Relaxed structures: Al0.5Ga0.5As0.25Sb0.75/InP on Al0.5Ga0.5As0.25Sb0.75(001)

Each layer is strained to the substrate's lattice, and an alloy is one quasirandom cell.

Bulk InP, strained in its (001) plane (InP), relaxed in r2SCAN+rVV10:
{"group": "I-4m2", "cell": {"a": 4.255, "c": 5.732}, "sites": [["In", "2a", 0, 0, 0], ["P", "2d", 0, 0.5, 0.75]]}

A superlattice of the two layers (10 Al, 5 As, 14 Ga, 24 In, 24 P and 19 Sb atoms), relaxed in r2SCAN:
96
Lattice="8.5093 0 0 0 8.5093 0 0 0 35.2512" pbc="T T T"
Al 8.497 0.021 0.726
Ga 8.505 4.228 0.75
Ga 4.256 4.258 0.7
Ga 4.267 8.506 0.73
Sb 2.138 0.025 2.258
Sb 6.371 0.02 2.315
Sb 2.145 4.234 2.25
Sb 6.361 4.236 2.264
Ga 2.124 6.381 3.734
Ga 6.387 6.356 3.79
Al 2.231 2.13 3.853
Ga 6.289 2.155 3.873
Sb 0.011 2.151 5.332
As 4.241 2.163 5.301
Sb 0.026 6.354 5.321
Sb 4.231 6.365 5.279
Al 4.25 0.11 6.686
Ga 4.183 4.183 6.776
Al 0.003 8.506 6.845
Al 0.126 4.251 6.936
Sb 2.187 0.01 8.32
Sb 6.322 0.008 8.319
As 2.209 4.236 8.309
Sb 6.339 4.24 8.304
Al 2.246 2.232 9.777
Al 2.255 6.269 9.757
Ga 6.257 6.366 9.837
Al 6.259 2.134 9.88
Sb 0.023 2.158 11.243
Sb 0.009 6.35 11.247
As 4.233 6.359 11.25
As 4.225 2.147 11.264
Ga 4.25 4.261 12.631
Ga 4.224 8.501 12.603
Al 0.017 0.015 12.768
Ga 8.503 4.24 12.818
Sb 6.317 0.024 14.221
Sb 2.182 0.022 14.262
Sb 2.18 4.234 14.262
Sb 6.321 4.237 14.262
Ga 6.35 6.393 15.746
Ga 6.241 2.121 15.841
Ga 2.153 6.381 15.753
Al 2.273 2.128 15.874
Sb 8.495 2.124 17.237
Sb 8.503 6.385 17.246
As 4.262 2.125 17.325
Sb 4.254 6.385 17.295
In 8.503 0.009 19.018
In 4.256 0.071 18.977
In 4.258 4.183 18.973
In 8.501 4.245 19.012
P 2.135 0.018 20.429
P 6.369 0.016 20.435
P 2.135 4.237 20.424
P 6.369 4.239 20.433
In 2.14 6.381 21.847
In 2.123 2.128 21.883
In 6.383 2.128 21.886
In 6.365 6.382 21.854
P 4.252 2.127 23.307
P 8.508 2.127 23.31
P -0.001 6.382 23.27
P 4.251 6.382 23.298
In 4.253 4.257 24.731
In 8.508 4.263 24.724
In 4.253 8.507 24.731
In 8.508 8.501 24.724
P 2.124 4.257 26.157
P 6.382 4.257 26.157
P 2.124 8.507 26.157
P 6.382 8.506 26.158
In 2.126 2.128 27.585
In 6.381 2.128 27.587
In 2.127 6.381 27.589
In 6.38 6.381 27.59
P 0 2.128 29.015
P 4.252 2.128 29.02
P 0 6.381 29.015
P 4.252 6.381 29.019
In 0 -0.001 30.442
In 0.001 4.255 30.446
In 4.252 4.257 30.453
In 4.252 8.507 30.45
P 2.123 4.258 31.885
P 6.384 4.258 31.875
P 2.122 8.505 31.878
P 6.385 8.506 31.872
In 2.124 2.124 33.304
In 6.385 2.127 33.294
In 2.112 6.384 33.32
In 6.396 6.382 33.307
P 4.26 2.122 34.737
P 8.503 2.124 34.746
P 4.261 6.388 34.738
P 8.501 6.382 34.791
